Relaxed crystal structures

Pd48GaP15 (Cm), relaxed in r2SCAN:
{"group": "Cm", "cell": {"a": 15.904, "b": 14.964, "c": 10.445, "beta": 130.87}, "sites": [["Pd", "2a", 0, 0, 0], ["Pd", "2a", 0.0005, 0, 0.4983], ["Pd", "2a", 0.2407, 0, 0.116], ["Pd", "2a", 0.2474, 0, 0.6301], ["Pd", "2a", 0.4963, 0, 0.0079], ["Pd", "2a", 0.4982, 0, 0.5074], ["Pd", "2a", 0.7511, 0, 0.6328], ["Pd", "2a", 0.7528, 0, 0.1342], ["Pd", "4b", 0.0708, 0.0944, 0.8027], ["Pd", "4b", 0.0729, 0.4072, 0.8096], ["Pd", "4b", 0.0744, 0.0934, 0.3034], ["Pd", "4b", 0.0859, 0.4024, 0.3193], ["Pd", "4b", 0.1453, 0.1589, 0.6244], ["Pd", "4b", 0.149, 0.3449, 0.6348], ["Pd", "4b", 0.1501, 0.344, 0.1324], ["Pd", "4b", 0.1518, 0.1577, 0.1338], ["Pd", "4b", 0.2223, 0.2518, 0.9739], ["Pd", "4b", 0.2268, 0.247, 0.478], ["Pd", "4b", 0.3144, 0.0971, 0.9581], ["Pd", "4b", 0.3222, 0.4071, 0.9703], ["Pd", "4b", 0.3241, 0.0924, 0.4727], ["Pd", "4b", 0.3251, 0.4066, 0.4712], ["Pd", "4b", 0.3991, 0.1562, 0.2964], ["Pd", "4b", 0.4004, 0.1557, 0.7997], ["Pd", "4b", 0.3998, 0.3428, 0.7987], ["Pd", "4b", 0.4022, 0.3427, 0.2979], ["Pd", "4b", 0.4714, 0.2494, 0.102], ["Pd", "4b", 0.4727, 0.2482, 0.604], ["Ga", "2a", 0.4304, 0, 0.2177], ["P", "2a", 0.1753, 0, 0.7631], ["P", "2a", 0.1797, 0, 0.262], ["P", "2a", 0.4266, 0, 0.7283], ["P", "2a", 0.6751, 0, 0.761], ["P", "2a", 0.6775, 0, 0.2627], ["P", "2a", 0.9269, 0, 0.7225], ["P", "2a", 0.9296, 0, 0.2217], ["P", "4b", 0.0453, 0.2504, 0.8821], ["P", "4b", 0.0466, 0.2538, 0.38], ["P", "4b", 0.2935, 0.2499, 0.8382], ["P", "4b", 0.2963, 0.2514, 0.341]]}

Pd48SiP15 (Cm), relaxed in r2SCAN:
{"group": "Cm", "cell": {"a": 15.925, "b": 14.926, "c": 10.43, "beta": 130.87}, "sites": [["Pd", "2a", 0, 0, 0], ["Pd", "2a", 0.0001, 0, 0.5032], ["Pd", "2a", 0.2484, 0, 0.373], ["Pd", "2a", 0.2507, 0, 0.8808], ["Pd", "2a", 0.4975, 0, 0.0037], ["Pd", "2a", 0.4969, 0, 0.5051], ["Pd", "2a", 0.746, 0, 0.8715], ["Pd", "2a", 0.7472, 0, 0.3739], ["Pd", "4b", 0.0251, 0.2492, 0.4014], ["Pd", "4b", 0.0255, 0.2503, 0.9018], ["Pd", "4b", 0.097, 0.3426, 0.7072], ["Pd", "4b", 0.0982, 0.1552, 0.7084], ["Pd", "4b", 0.0978, 0.1564, 0.2058], ["Pd", "4b", 0.0979, 0.3434, 0.2067], ["Pd", "4b", 0.1742, 0.093, 0.5324], ["Pd", "4b", 0.1739, 0.4066, 0.5341], ["Pd", "4b", 0.1757, 0.4069, 0.0347], ["Pd", "4b", 0.1772, 0.0944, 0.0368], ["Pd", "4b", 0.2737, 0.2489, 0.5296], ["Pd", "4b", 0.2754, 0.2504, 0.0315], ["Pd", "4b", 0.3465, 0.1567, 0.8708], ["Pd", "4b", 0.3481, 0.3435, 0.8715], ["Pd", "4b", 0.3493, 0.1578, 0.3741], ["Pd", "4b", 0.3486, 0.3444, 0.3712], ["Pd", "4b", 0.4212, 0.4054, 0.6941], ["Pd", "4b", 0.4236, 0.0933, 0.6984], ["Pd", "4b", 0.4247, 0.4069, 0.1963], ["Pd", "4b", 0.4257, 0.0938, 0.1998], ["Si", "2a", 0.0693, 0, 0.784], ["P", "2a", 0.0706, 0, 0.2787], ["P", "2a", 0.3191, 0, 0.7419], ["P", "2a", 0.321, 0, 0.2404], ["P", "2a", 0.5694, 0, 0.783], ["P", "2a", 0.5706, 0, 0.282], ["P", "2a", 0.8207, 0, 0.7416], ["P", "2a", 0.8223, 0, 0.2442], ["P", "4b", 0.2018, 0.2506, 0.6636], ["P", "4b", 0.2028, 0.2506, 0.1648], ["P", "4b", 0.4523, 0.2501, 0.123], ["P", "4b", 0.452, 0.2521, 0.6238]]}

Pd48BP15 (Cm), relaxed in r2SCAN:
{"group": "Cm", "cell": {"a": 15.805, "b": 14.987, "c": 10.474, "beta": 131.41}, "sites": [["Pd", "2a", 0, 0, 0], ["Pd", "2a", 0.0011, 0, 0.4891], ["Pd", "2a", 0.2511, 0, 0.1239], ["Pd", "2a", 0.258, 0, 0.6324], ["Pd", "2a", 0.5018, 0, 0.9921], ["Pd", "2a", 0.5153, 0, 0.5134], ["Pd", "2a", 0.7454, 0, 0.6383], ["Pd", "2a", 0.7494, 0, 0.1221], ["Pd", "4b", 0.0718, 0.0923, 0.7976], ["Pd", "4b", 0.0773, 0.0928, 0.3053], ["Pd", "4b", 0.0779, 0.4069, 0.3011], ["Pd", "4b", 0.0814, 0.407, 0.8012], ["Pd", "4b", 0.1479, 0.3406, 0.6196], ["Pd", "4b", 0.1523, 0.1556, 0.1288], ["Pd", "4b", 0.1519, 0.3424, 0.1252], ["Pd", "4b", 0.1535, 0.1544, 0.6306], ["Pd", "4b", 0.2273, 0.2477, 0.9712], ["Pd", "4b", 0.228, 0.2493, 0.4703], ["Pd", "4b", 0.3141, 0.4087, 0.9523], ["Pd", "4b", 0.326, 0.4071, 0.4681], ["Pd", "4b", 0.3281, 0.0924, 0.9703], ["Pd", "4b", 0.3292, 0.0929, 0.469], ["Pd", "4b", 0.3992, 0.3433, 0.2876], ["Pd", "4b", 0.4008, 0.3448, 0.7939], ["Pd", "4b", 0.4046, 0.158, 0.7958], ["Pd", "4b", 0.4058, 0.1552, 0.2982], ["Pd", "4b", 0.4753, 0.2508, 0.0997], ["Pd", "4b", 0.4769, 0.2501, 0.6003], ["B", "2a", 0.6809, 0, 0.766], ["P", "2a", 0.18, 0, 0.7587], ["P", "2a", 0.1814, 0, 0.2602], ["P", "2a", 0.4337, 0, 0.229], ["P", "2a", 0.4364, 0, 0.7199], ["P", "2a", 0.6801, 0, 0.2579], ["P", "2a", 0.923, 0, 0.7196], ["P", "2a", 0.9263, 0, 0.2078], ["P", "4b", 0.0482, 0.2475, 0.8762], ["P", "4b", 0.0488, 0.247, 0.3766], ["P", "4b", 0.2963, 0.2519, 0.8346], ["P", "4b", 0.2984, 0.2496, 0.3355]]}

Pd48BP15 (Cm), relaxed in PBEsol:
{"group": "Cm", "cell": {"a": 15.673, "b": 14.852, "c": 10.326, "beta": 131.11}, "sites": [["Pd", "2a", 0, 0, 0], ["Pd", "2a", 0.0018, 0, 0.4881], ["Pd", "2a", 0.2514, 0, 0.3689], ["Pd", "2a", 0.2559, 0, 0.8546], ["Pd", "2a", 0.4869, 0, 0.9763], ["Pd", "2a", 0.4989, 0, 0.496], ["Pd", "2a", 0.743, 0, 0.8588], ["Pd", "2a", 0.7501, 0, 0.3684], ["Pd", "4b", 0.0235, 0.2497, 0.8909], ["Pd", "4b", 0.025, 0.2488, 0.3908], ["Pd", "4b", 0.0956, 0.3454, 0.1933], ["Pd", "4b", 0.0967, 0.3429, 0.6955], ["Pd", "4b", 0.1006, 0.1548, 0.6972], ["Pd", "4b", 0.1023, 0.1561, 0.2044], ["Pd", "4b", 0.1708, 0.4065, 0.021], ["Pd", "4b", 0.1713, 0.4069, 0.5194], ["Pd", "4b", 0.1737, 0.0935, 0.0214], ["Pd", "4b", 0.1861, 0.0919, 0.5374], ["Pd", "4b", 0.2719, 0.2507, 0.0167], ["Pd", "4b", 0.2728, 0.2528, 0.5161], ["Pd", "4b", 0.3479, 0.346, 0.8585], ["Pd", "4b", 0.3495, 0.157, 0.3641], ["Pd", "4b", 0.3496, 0.3451, 0.3609], ["Pd", "4b", 0.3536, 0.1584, 0.8695], ["Pd", "4b", 0.4183, 0.0939, 0.6859], ["Pd", "4b", 0.4218, 0.094, 0.1866], ["Pd", "4b", 0.4219, 0.4066, 0.1812], ["Pd", "4b", 0.4283, 0.4072, 0.6906], ["B", "2a", 0.3207, 0, 0.7245], ["P", "2a", 0.074, 0, 0.2832], ["P", "2a", 0.0775, 0, 0.77], ["P", "2a", 0.3203, 0, 0.2306], ["P", "2a", 0.5642, 0, 0.7705], ["P", "2a", 0.567, 0, 0.2619], ["P", "2a", 0.8194, 0, 0.2292], ["P", "2a", 0.8207, 0, 0.7299], ["P", "4b", 0.2025, 0.2506, 0.1552], ["P", "4b", 0.2044, 0.2483, 0.6556], ["P", "4b", 0.4517, 0.2529, 0.112], ["P", "4b", 0.4525, 0.2522, 0.613]]}

Pd48SbP15 (Cm), no spin, relaxed in r2SCAN:
{"group": "Cm", "cell": {"a": 15.992, "b": 14.915, "c": 10.432, "beta": 130.26}, "sites": [["Pd", "2a", 0, 0, 0], ["Pd", "2a", -0.0092, 0, 0.4899], ["Pd", "2a", 0.2313, 0, 0.1101], ["Pd", "2a", 0.2439, 0, 0.6211], ["Pd", "2a", 0.4996, 0, 0.0117], ["Pd", "2a", 0.5002, 0, 0.5177], ["Pd", "2a", 0.7526, 0, 0.6419], ["Pd", "2a", 0.7509, 0, 0.127], ["Pd", "4b", 0.0663, 0.0946, 0.7983], ["Pd", "4b", 0.0707, 0.4068, 0.8102], ["Pd", "4b", 0.0685, 0.0947, 0.2971], ["Pd", "4b", 0.0942, 0.401, 0.329], ["Pd", "4b", 0.1374, 0.1572, 0.6175], ["Pd", "4b", 0.1455, 0.3435, 0.634], ["Pd", "4b", 0.1518, 0.3449, 0.1341], ["Pd", "4b", 0.1475, 0.1598, 0.1318], ["Pd", "4b", 0.2191, 0.2522, 0.9699], ["Pd", "4b", 0.2258, 0.2458, 0.4817], ["Pd", "4b", 0.3031, 0.0966, 0.9407], ["Pd", "4b", 0.3219, 0.4064, 0.9677], ["Pd", "4b", 0.3204, 0.0926, 0.4659], ["Pd", "4b", 0.323, 0.4061, 0.4728], ["Pd", "4b", 0.3999, 0.1592, 0.2978], ["Pd", "4b", 0.3986, 0.1536, 0.7969], ["Pd", "4b", 0.3993, 0.3413, 0.7998], ["Pd", "4b", 0.3981, 0.3433, 0.2945], ["Pd", "4b", 0.4641, 0.2447, 0.0968], ["Pd", "4b", 0.4677, 0.2478, 0.6025], ["Sb", "2a", 0.4282, 0, 0.214], ["P", "2a", 0.1641, 0, 0.7441], ["P", "2a", 0.1755, 0, 0.2633], ["P", "2a", 0.4239, 0, 0.7263], ["P", "2a", 0.6757, 0, 0.7691], ["P", "2a", 0.6802, 0, 0.2614], ["P", "2a", 0.9246, 0, 0.7222], ["P", "2a", 0.9259, 0, 0.2168], ["P", "4b", 0.0443, 0.2519, 0.883], ["P", "4b", 0.0455, 0.2499, 0.377], ["P", "4b", 0.2887, 0.248, 0.8304], ["P", "4b", 0.2936, 0.2505, 0.3412]]}

Pd48CuP15 (Cm), no spin, relaxed in r2SCAN:
{"group": "Cm", "cell": {"a": 15.846, "b": 15.025, "c": 10.492, "beta": 131.37}, "sites": [["Pd", "2a", 0.0056, 0, -0.0075], ["Pd", "2a", 0.0008, 0, 0.4909], ["Pd", "2a", 0.2517, 0, 0.3657], ["Pd", "2a", 0.2603, 0, 0.8851], ["Pd", "2a", 0.5, 0, 0], ["Pd", "2a", 0.4935, 0, 0.495], ["Pd", "2a", 0.7459, 0, 0.8606], ["Pd", "2a", 0.7495, 0, 0.3707], ["Pd", "4b", 0.0234, 0.2473, 0.3922], ["Pd", "4b", 0.0248, 0.2511, 0.8946], ["Pd", "4b", 0.0939, 0.3429, 0.6981], ["Pd", "4b", 0.1014, 0.1558, 0.701], ["Pd", "4b", 0.0972, 0.1564, 0.197], ["Pd", "4b", 0.0994, 0.3433, 0.1999], ["Pd", "4b", 0.1734, 0.0919, 0.5224], ["Pd", "4b", 0.1716, 0.4069, 0.5273], ["Pd", "4b", 0.1762, 0.4076, 0.026], ["Pd", "4b", 0.1816, 0.1, 0.037], ["Pd", "4b", 0.2701, 0.2467, 0.5204], ["Pd", "4b", 0.2745, 0.2527, 0.0217], ["Pd", "4b", 0.3458, 0.1578, 0.8639], ["Pd", "4b", 0.3493, 0.3437, 0.8681], ["Pd", "4b", 0.3517, 0.1604, 0.3751], ["Pd", "4b", 0.3485, 0.3458, 0.363], ["Pd", "4b", 0.4113, 0.4001, 0.6802], ["Pd", "4b", 0.4225, 0.0927, 0.6947], ["Pd", "4b", 0.4244, 0.4075, 0.188], ["Pd", "4b", 0.427, 0.0947, 0.196], ["Cu", "2a", 0.0669, 0, 0.7794], ["P", "2a", 0.0713, 0, 0.2683], ["P", "2a", 0.3174, 0, 0.7376], ["P", "2a", 0.3171, 0, 0.2243], ["P", "2a", 0.5674, 0, 0.7727], ["P", "2a", 0.5713, 0, 0.2758], ["P", "2a", 0.8233, 0, 0.7351], ["P", "2a", 0.8236, 0, 0.2403], ["P", "4b", 0.2012, 0.2526, 0.6569], ["P", "4b", 0.2046, 0.2501, 0.158], ["P", "4b", 0.4532, 0.2493, 0.1166], ["P", "4b", 0.452, 0.2564, 0.6186]]}

Pd48AlP15 (Cm), relaxed in r2SCAN:
{"group": "Cm", "cell": {"a": 15.903, "b": 14.958, "c": 10.432, "beta": 130.84}, "sites": [["Pd", "2a", 0, 0, 0], ["Pd", "2a", 0.0013, 0, 0.4949], ["Pd", "2a", 0.2497, 0, 0.8741], ["Pd", "2a", 0.2535, 0, 0.3868], ["Pd", "2a", 0.496, 0, 0.006], ["Pd", "2a", 0.4969, 0, 0.5041], ["Pd", "2a", 0.7442, 0, 0.3703], ["Pd", "2a", 0.7458, 0, 0.872], ["Pd", "4b", 0.0243, 0.2483, 0.9008], ["Pd", "4b", 0.0253, 0.2496, 0.4023], ["Pd", "4b", 0.0948, 0.3426, 0.2067], ["Pd", "4b", 0.0972, 0.1556, 0.2087], ["Pd", "4b", 0.0966, 0.1557, 0.7042], ["Pd", "4b", 0.097, 0.343, 0.7058], ["Pd", "4b", 0.1719, 0.4067, 0.0335], ["Pd", "4b", 0.1726, 0.0924, 0.0314], ["Pd", "4b", 0.1752, 0.4071, 0.5348], ["Pd", "4b", 0.182, 0.0968, 0.5446], ["Pd", "4b", 0.2701, 0.247, 0.0262], ["Pd", "4b", 0.2747, 0.2517, 0.5306], ["Pd", "4b", 0.3446, 0.1572, 0.3704], ["Pd", "4b", 0.347, 0.3438, 0.3718], ["Pd", "4b", 0.3483, 0.3451, 0.8701], ["Pd", "4b", 0.3512, 0.1591, 0.8792], ["Pd", "4b", 0.4118, 0.4027, 0.1854], ["Pd", "4b", 0.4223, 0.0934, 0.2005], ["Pd", "4b", 0.4244, 0.4072, 0.6951], ["Pd", "4b", 0.4261, 0.0943, 0.7013], ["Al", "2a", 0.0655, 0, 0.2874], ["P", "2a", 0.0705, 0, 0.7753], ["P", "2a", 0.3169, 0, 0.2426], ["P", "2a", 0.3213, 0, 0.7403], ["P", "2a", 0.5673, 0, 0.2831], ["P", "2a", 0.5701, 0, 0.7819], ["P", "2a", 0.8197, 0, 0.2419], ["P", "2a", 0.8228, 0, 0.7448], ["P", "4b", 0.2006, 0.2513, 0.1635], ["P", "4b", 0.2033, 0.2505, 0.666], ["P", "4b", 0.4502, 0.2536, 0.1243], ["P", "4b", 0.4518, 0.2504, 0.6225]]}

Pd48AsP15 (Cm), relaxed in r2SCAN:
{"group": "Cm", "cell": {"a": 15.961, "b": 14.91, "c": 10.432, "beta": 130.63}, "sites": [["Pd", "2a", 0, 0, 0], ["Pd", "2a", 0.0007, 0, 0.5064], ["Pd", "2a", 0.2453, 0, 0.3667], ["Pd", "2a", 0.2494, 0, 0.8701], ["Pd", "2a", 0.4901, 0, 0.9918], ["Pd", "2a", 0.4968, 0, 0.4965], ["Pd", "2a", 0.7489, 0, 0.8743], ["Pd", "2a", 0.7509, 0, 0.3803], ["Pd", "4b", 0.0638, 0.405, 0.8273], ["Pd", "4b", 0.0712, 0.407, 0.3382], ["Pd", "4b", 0.0716, 0.0937, 0.3411], ["Pd", "4b", 0.0723, 0.0936, 0.8404], ["Pd", "4b", 0.1484, 0.3446, 0.6663], ["Pd", "4b", 0.1487, 0.157, 0.1669], ["Pd", "4b", 0.1487, 0.1576, 0.6684], ["Pd", "4b", 0.1488, 0.3429, 0.1663], ["Pd", "4b", 0.2185, 0.2523, 0.9706], ["Pd", "4b", 0.2197, 0.2509, 0.4725], ["Pd", "4b", 0.3201, 0.094, 0.1721], ["Pd", "4b", 0.3195, 0.094, 0.6731], ["Pd", "4b", 0.3214, 0.4066, 0.6782], ["Pd", "4b", 0.3313, 0.4045, 0.1863], ["Pd", "4b", 0.394, 0.1567, 0.4964], ["Pd", "4b", 0.3975, 0.1582, 0.0023], ["Pd", "4b", 0.3979, 0.3433, 0.5044], ["Pd", "4b", 0.3998, 0.3441, 0.0035], ["Pd", "4b", 0.4704, 0.251, 0.8421], ["Pd", "4b", 0.4728, 0.2483, 0.3455], ["As", "2a", 0.676, 0, 0.0895], ["P", "2a", 0.1753, 0, 0.5918], ["P", "2a", 0.176, 0, 0.0909], ["P", "2a", 0.4211, 0, 0.6252], ["P", "2a", 0.4254, 0, 0.1335], ["P", "2a", 0.6751, 0, 0.5937], ["P", "2a", 0.9271, 0, 0.1321], ["P", "2a", 0.9265, 0, 0.6371], ["P", "4b", 0.0422, 0.2514, 0.7071], ["P", "4b", 0.044, 0.25, 0.2103], ["P", "4b", 0.2941, 0.2508, 0.7518], ["P", "4b", 0.2949, 0.2506, 0.2501]]}

Pd48BeP15 (Cm), relaxed in r2SCAN:
{"group": "Cm", "cell": {"a": 15.824, "b": 14.99, "c": 10.452, "beta": 131.31}, "sites": [["Pd", "2a", 0, 0, 0], ["Pd", "2a", 0.0007, 0, 0.5142], ["Pd", "2a", 0.243, 0, 0.1223], ["Pd", "2a", 0.2473, 0, 0.638], ["Pd", "2a", 0.4894, 0, 0.9939], ["Pd", "2a", 0.4972, 0, 0.504], ["Pd", "2a", 0.7444, 0, 0.1366], ["Pd", "2a", 0.7473, 0, 0.6283], ["Pd", "4b", 0.0202, 0.2489, 0.1561], ["Pd", "4b", 0.0205, 0.2523, 0.6557], ["Pd", "4b", 0.0919, 0.3433, 0.994], ["Pd", "4b", 0.0954, 0.1571, 0.5011], ["Pd", "4b", 0.0959, 0.3441, 0.4998], ["Pd", "4b", 0.0994, 0.1554, 0.0045], ["Pd", "4b", 0.1701, 0.0926, 0.3263], ["Pd", "4b", 0.17, 0.4069, 0.3205], ["Pd", "4b", 0.1708, 0.0959, 0.8261], ["Pd", "4b", 0.175, 0.4076, 0.8305], ["Pd", "4b", 0.2707, 0.249, 0.5257], ["Pd", "4b", 0.2715, 0.2509, 0.0291], ["Pd", "4b", 0.3423, 0.1558, 0.329], ["Pd", "4b", 0.3455, 0.1594, 0.8309], ["Pd", "4b", 0.3457, 0.3455, 0.8345], ["Pd", "4b", 0.3479, 0.3432, 0.3377], ["Pd", "4b", 0.4192, 0.0925, 0.6547], ["Pd", "4b", 0.4214, 0.0937, 0.1595], ["Pd", "4b", 0.4218, 0.4074, 0.1616], ["Pd", "4b", 0.4243, 0.4058, 0.6645], ["Be", "2a", 0.0665, 0, 0.8607], ["P", "2a", 0.0682, 0, 0.3735], ["P", "2a", 0.3118, 0, 0.9102], ["P", "2a", 0.3142, 0, 0.3981], ["P", "2a", 0.5659, 0, 0.8666], ["P", "2a", 0.5675, 0, 0.3681], ["P", "2a", 0.8215, 0, 0.4189], ["P", "2a", 0.823, 0, 0.9085], ["P", "4b", 0.1987, 0.2523, 0.2489], ["P", "4b", 0.2001, 0.2514, 0.7523], ["P", "4b", 0.4502, 0.2495, 0.2921], ["P", "4b", 0.4506, 0.2556, 0.791]]}

Pd48GeP15 (Cm), relaxed in r2SCAN:
{"group": "Cm", "cell": {"a": 15.936, "b": 14.931, "c": 10.432, "beta": 130.73}, "sites": [["Pd", "2a", 0, 0, 0], ["Pd", "2a", 0.0006, 0, 0.4979], ["Pd", "2a", 0.2469, 0, 0.8629], ["Pd", "2a", 0.249, 0, 0.3663], ["Pd", "2a", 0.4903, 0, 0.4851], ["Pd", "2a", 0.4965, 0, 0.9946], ["Pd", "2a", 0.7465, 0, 0.3726], ["Pd", "2a", 0.7479, 0, 0.8736], ["Pd", "4b", 0.0634, 0.4043, 0.3245], ["Pd", "4b", 0.0711, 0.0932, 0.3357], ["Pd", "4b", 0.0724, 0.0935, 0.837], ["Pd", "4b", 0.0718, 0.4073, 0.8366], ["Pd", "4b", 0.1484, 0.1573, 0.1643], ["Pd", "4b", 0.1484, 0.3445, 0.164], ["Pd", "4b", 0.1482, 0.3437, 0.6622], ["Pd", "4b", 0.1493, 0.1573, 0.663], ["Pd", "4b", 0.219, 0.2513, 0.4671], ["Pd", "4b", 0.2202, 0.2512, 0.969], ["Pd", "4b", 0.3193, 0.0941, 0.169], ["Pd", "4b", 0.3212, 0.4069, 0.1747], ["Pd", "4b", 0.3215, 0.0937, 0.6692], ["Pd", "4b", 0.3318, 0.4037, 0.6829], ["Pd", "4b", 0.3939, 0.1578, 0.9917], ["Pd", "4b", 0.3973, 0.3442, 0.0001], ["Pd", "4b", 0.399, 0.1577, 0.4991], ["Pd", "4b", 0.399, 0.344, 0.499], ["Pd", "4b", 0.4703, 0.2512, 0.3386], ["Pd", "4b", 0.4737, 0.2477, 0.8426], ["Ge", "2a", 0.6773, 0, 0.5845], ["P", "2a", 0.1752, 0, 0.0882], ["P", "2a", 0.1769, 0, 0.5866], ["P", "2a", 0.4221, 0, 0.1248], ["P", "2a", 0.4268, 0, 0.6288], ["P", "2a", 0.6751, 0, 0.0925], ["P", "2a", 0.9246, 0, 0.1291], ["P", "2a", 0.9265, 0, 0.6283], ["P", "4b", 0.0419, 0.2506, 0.2034], ["P", "4b", 0.0442, 0.2493, 0.7066], ["P", "4b", 0.2937, 0.2507, 0.2478], ["P", "4b", 0.2947, 0.2522, 0.7459]]}
